Relaxed structures: Cmc21 SrBi2Ta2O9(100) on Fdd2 Au2O3(010)

2 cells of SrBi2Ta2O9(100) on 3 of Au2O3(010), with [011] along [103]; the film is strained by +4.3% and −4.5% in the plane and +0.2% along its normal. The learned potential PET-MAD placed the film on the substrate, for up to three pairs of terminations. DFT then relaxed up to 6 Å on each side of the interface, with the rest of the substrate held and the rest of the film rigid, and the same atoms of each slab alone.

The interface (42 Au, 16 Bi, 135 O, 8 Sr and 16 Ta atoms), relaxed in r2SCAN+rVV10:
217
Lattice="-5.7702 -5.271 0 5.7702 -5.271 0 0 0 61.44" pbc="T T F"
O -0.831 -7.88 6.849
O -2.754 -2.609 6.849
O 1.093 -2.609 6.849
Au 0.563 -9.151 7.363
Au -1.361 -3.88 7.363
Au 2.486 -3.88 7.363
O -3.851 -5.275 7.629
O -0.004 -5.275 7.629
O 3.843 -5.275 7.629
Au -1.159 -6.694 8.367
Au 2.688 -6.694 8.367
Au 0.764 -1.423 8.367
O -2.52 -8.088 8.989
O 1.327 -8.088 8.989
O -0.597 -2.818 8.989
O -5.314 -5.454 10.004
O -1.467 -5.454 10.004
O 2.38 -5.454 10.004
Au -3.895 -4.036 10.487
Au -0.048 -4.036 10.487
Au 3.799 -4.036 10.487
O -0.715 -7.913 11.076
O -2.639 -2.642 11.076
O 1.208 -2.642 11.076
Au -1.95 -6.505 11.648
Au 1.897 -6.505 11.648
Au -0.026 -1.234 11.648
O -3.365 -5.079 12.124
O 0.482 -5.079 12.124
O 4.329 -5.079 12.124
O -2.403 -7.715 13.223
O 1.444 -7.715 13.223
O -0.48 -2.444 13.223
Au -0.983 -9.141 13.694
Au -2.907 -3.87 13.694
Au 0.94 -3.87 13.694
O -5.51 -5.271 14.281
O -1.663 -5.271 14.281
O 2.184 -5.271 14.281
Au -2.907 -6.672 14.869
Au 0.94 -6.672 14.869
Au -0.983 -1.401 14.869
O -0.48 -8.098 15.339
O -2.403 -2.827 15.339
O 1.444 -2.827 15.339
O -3.365 -5.463 16.438
O 0.482 -5.463 16.438
O 4.329 -5.463 16.438
Au -0.022 -9.307 16.909
Au -1.945 -4.037 16.909
Au 1.902 -4.037 16.909
O -2.625 -7.907 17.497
O 1.222 -7.907 17.497
O -0.701 -2.635 17.497
Au -3.868 -6.505 18.084
Au -0.022 -6.505 18.084
Au 3.825 -6.505 18.084
O -5.288 -5.079 18.555
O -1.442 -5.079 18.555
O 2.405 -5.079 18.555
O -0.48 -7.715 19.654
O -2.403 -2.444 19.654
O 1.444 -2.444 19.654
Au 0.94 -9.141 20.124
Au -0.983 -3.87 20.124
Au 2.864 -3.87 20.124
O -3.586 -5.271 20.712
O 0.26 -5.271 20.712
O 4.107 -5.271 20.712
Au -0.983 -6.672 21.299
Au 2.864 -6.672 21.299
Au 0.94 -1.401 21.299
O -2.403 -8.098 21.77
O 1.444 -8.098 21.77
O -0.48 -2.827 21.77
O -5.288 -5.463 22.869
O -1.442 -5.463 22.869
O 2.405 -5.463 22.869
Au -3.872 -4.044 23.327
Au -0.037 -4.032 23.34
Au 3.817 -4.035 23.354
O -0.718 -7.906 23.933
O -2.626 -2.644 23.893
O 1.177 -2.617 23.936
Au -1.971 -6.514 24.492
Au 1.898 -6.522 24.482
Au -0.044 -1.208 24.526
O -3.389 -5.111 24.959
O 0.481 -5.085 24.96
O 4.317 -5.059 25.028
O 1.44 -7.78 25.986
O -2.507 -7.727 26.002
O -0.514 -2.377 26.091
Au -2.932 -3.923 26.543
Au -1.11 -9.1 26.619
Au 0.858 -3.845 26.563
O 2.113 -5.251 27.112
O -1.76 -5.366 27.191
O 0.041 -10.404 27.604
Au 0.804 -6.645 27.607
Au -3.083 -6.758 27.703
Au -1.118 -1.476 27.787
O -2.482 -2.867 28.117
O -0.599 -7.953 28.178
O 1.272 -2.818 28.185
O -3.456 -5.896 29.45
O 4.153 -6.022 29.565
Bi -0.383 -9.36 29.858
Bi 2.069 -5.56 29.888
O 3.295 -3.622 29.925
O 1.739 -7.712 30.371
Bi -2.394 -3.736 30.434
Bi -3.504 -7.311 31.052
O -1.52 -7.24 31.851
O -3.615 -4.938 31.885
O 1.883 -4.906 31.865
O -1.435 -2.415 31.895
O 0.255 -8.82 33.706
Ta -1.152 -7.443 33.719
Ta -1.157 -2.195 33.709
O 0.318 -0.911 33.699
O 0.297 -6.184 33.82
Ta -4.02 -4.818 33.756
Ta 1.733 -4.845 33.752
O 0.303 -3.536 33.823
O 3.2 -6.144 34.109
O 3.158 -3.508 34.053
O -2.604 -6.163 34.166
O -2.629 -3.51 34.154
O -0.889 -7.492 35.817
Sr 1.673 -7.454 35.817
O -4.306 -4.883 35.818
O 1.465 -4.883 35.818
Sr -1.122 -4.814 35.817
Sr 4.648 -4.814 35.817
O -0.889 -2.221 35.817
Sr 1.673 -2.183 35.817
O -2.534 -6.115 37.524
O 3.236 -6.115 37.524
O -2.659 -3.49 37.51
O 3.112 -3.49 37.51
O 0.202 -8.898 37.91
Ta -1.185 -7.465 37.921
O 0.379 -6.275 37.944
Ta -4.039 -4.829 37.919
Ta 1.731 -4.829 37.919
O 0.202 -3.627 37.91
Ta -1.185 -2.194 37.921
O 0.379 -1.004 37.944
O -1.535 -7.557 39.765
O -3.675 -4.888 39.77
O 2.095 -4.888 39.77
O -1.535 -2.286 39.765
Bi 1.836 -7.18 40.789
Bi -1.41 -4.547 40.752
Bi 4.36 -4.547 40.752
Bi 1.836 -1.909 40.789
O 0.183 -8.633 41.962
O 0.315 -6.006 41.968
O 0.183 -3.362 41.962
O 0.315 -0.735 41.968
O -2.569 -6.005 42.063
O 3.201 -6.005 42.063
O -2.702 -3.363 42.068
O 3.068 -3.363 42.068
Bi -1.053 -7.189 43.239
Bi -1.053 -1.918 43.239
Bi -4.294 -4.545 43.28
Bi 1.477 -4.545 43.28
O 1.349 -7.56 44.267
O -0.79 -4.884 44.262
O 4.981 -4.884 44.262
O 1.349 -2.289 44.267
Ta 1.701 -7.464 46.111
O -2.506 -6.274 46.092
O 3.265 -6.274 46.092
Ta -1.154 -4.828 46.112
Ta 4.616 -4.828 46.112
O -2.683 -3.627 46.121
O 3.087 -3.627 46.121
Ta 1.701 -2.193 46.111
O 0.226 -8.759 46.524
O 0.353 -6.113 46.503
O 0.225 -3.488 46.524
O 0.353 -0.842 46.503
Sr -1.212 -7.454 48.214
O 1.996 -7.492 48.215
O -1.421 -4.883 48.215
O 4.35 -4.883 48.215
Sr -4.007 -4.814 48.214
Sr 1.763 -4.814 48.214
Sr -1.212 -2.183 48.214
O 1.996 -2.221 48.215
O 0.264 -8.789 49.806
O 0.306 -6.151 49.812
O 0.264 -3.518 49.806
O 0.306 -0.879 49.812
Ta 1.684 -7.466 50.288
Ta -1.129 -4.834 50.29
Ta 4.642 -4.834 50.29
O -2.623 -3.552 50.347
O 3.148 -3.552 50.347
Ta 1.684 -2.195 50.288
O -2.578 -6.19 50.371
O 3.193 -6.19 50.371
O 1.067 -7.51 52.077
O -0.505 -4.867 52.076
O 5.265 -4.867 52.076
O 1.067 -2.239 52.077
Bi -0.702 -7.223 53.384
Bi -4.511 -4.585 53.39
Bi 1.26 -4.585 53.39
Bi -0.702 -1.952 53.384
O -0.095 -8.821 54.5
O 0.651 -6.189 54.497
O -0.094 -3.55 54.5
O 0.651 -0.918 54.497

The strained slab of Cmc21 SrBi2Ta2O9(100) alone (16 Bi, 72 O, 8 Sr and 16 Ta atoms), relaxed in r2SCAN+rVV10:
112
Lattice="-5.7702 -5.271 0 5.7702 -5.271 0 0 0 38.4" pbc="T T F"
O -3.34 -5.547 6.648
O 3.062 -3.102 6.765
Bi 2.39 -5.509 7.171
O 2.145 -7.644 7.268
Bi -0.761 -8.641 7.444
O 4.439 -5.36 7.59
Bi -2.26 -3.861 7.616
Bi -3.771 -6.948 8.021
O -1.623 -7.442 9.089
O 1.873 -4.864 9.094
O -3.485 -4.818 9.18
O -1.433 -2.527 9.195
O 0.265 -8.797 10.942
O 0.325 -0.892 10.929
Ta -1.193 -7.457 11.022
O 0.252 -6.17 11.031
Ta -4.023 -4.797 11.027
Ta 1.718 -4.84 10.975
Ta -1.161 -2.193 10.966
O 0.327 -3.517 11.109
O 3.181 -6.153 11.34
O -2.604 -6.172 11.402
O 3.167 -3.536 11.371
O -2.626 -3.513 11.472
O -0.891 -7.498 13.074
Sr 1.671 -7.46 13.073
O -4.308 -4.889 13.075
O 1.462 -4.889 13.075
Sr -1.124 -4.82 13.074
Sr 4.646 -4.82 13.074
O -0.891 -2.227 13.074
Sr 1.671 -2.189 13.073
O -2.536 -6.121 14.781
O 3.234 -6.121 14.781
O -2.661 -3.496 14.767
O 3.11 -3.496 14.767
O 0.2 -8.904 15.167
Ta -1.187 -7.471 15.178
O 0.377 -6.28 15.201
Ta -4.041 -4.835 15.175
Ta 1.729 -4.835 15.175
O 0.2 -3.633 15.167
Ta -1.187 -2.2 15.178
O 0.377 -1.009 15.201
O -1.538 -7.562 17.022
O -3.677 -4.894 17.026
O 2.093 -4.894 17.026
O -1.538 -2.291 17.022
Bi 1.834 -7.186 18.046
Bi -1.412 -4.552 18.009
Bi 4.358 -4.552 18.009
Bi 1.834 -1.915 18.046
O 0.181 -8.639 19.218
O 0.313 -6.012 19.224
O 0.18 -3.368 19.218
O 0.313 -0.741 19.224
O -2.571 -6.01 19.32
O 3.199 -6.01 19.32
O -2.704 -3.368 19.325
O 3.066 -3.368 19.325
Bi -1.055 -7.194 20.496
Bi -4.296 -4.55 20.537
Bi 1.475 -4.55 20.537
Bi -1.055 -1.923 20.496
O 1.347 -7.565 21.524
O -0.792 -4.889 21.519
O 4.979 -4.889 21.519
O 1.347 -2.294 21.524
O -2.508 -6.28 23.349
O 3.263 -6.28 23.349
Ta 1.699 -7.47 23.367
Ta -1.156 -4.833 23.368
Ta 4.614 -4.833 23.368
O -2.686 -3.633 23.378
O 3.085 -3.633 23.378
Ta 1.699 -2.199 23.367
O 0.223 -8.765 23.781
O 0.35 -6.119 23.76
O 0.223 -3.494 23.781
O 0.35 -0.848 23.76
Sr -1.214 -7.46 25.471
O 1.994 -7.498 25.471
O -1.423 -4.889 25.472
O 4.348 -4.889 25.472
Sr -4.009 -4.82 25.471
Sr 1.761 -4.82 25.471
Sr -1.214 -2.189 25.471
O 1.994 -2.227 25.471
O 0.262 -8.794 27.063
O 0.304 -6.156 27.068
O 0.261 -3.523 27.063
O 0.304 -0.885 27.068
Ta 1.682 -7.472 27.545
Ta -1.131 -4.84 27.547
Ta 4.639 -4.84 27.547
Ta 1.681 -2.201 27.545
O -2.58 -6.196 27.628
O 3.191 -6.196 27.628
O -2.625 -3.558 27.604
O 3.146 -3.558 27.604
O 1.065 -7.516 29.334
O -0.507 -4.873 29.333
O 5.263 -4.873 29.333
O 1.065 -2.245 29.334
Bi -0.705 -7.228 30.641
Bi -4.513 -4.591 30.647
Bi 1.257 -4.59 30.647
Bi -0.705 -1.958 30.641
O -0.097 -8.826 31.757
O 0.649 -6.194 31.754
O -0.097 -3.555 31.757
O 0.649 -0.923 31.754
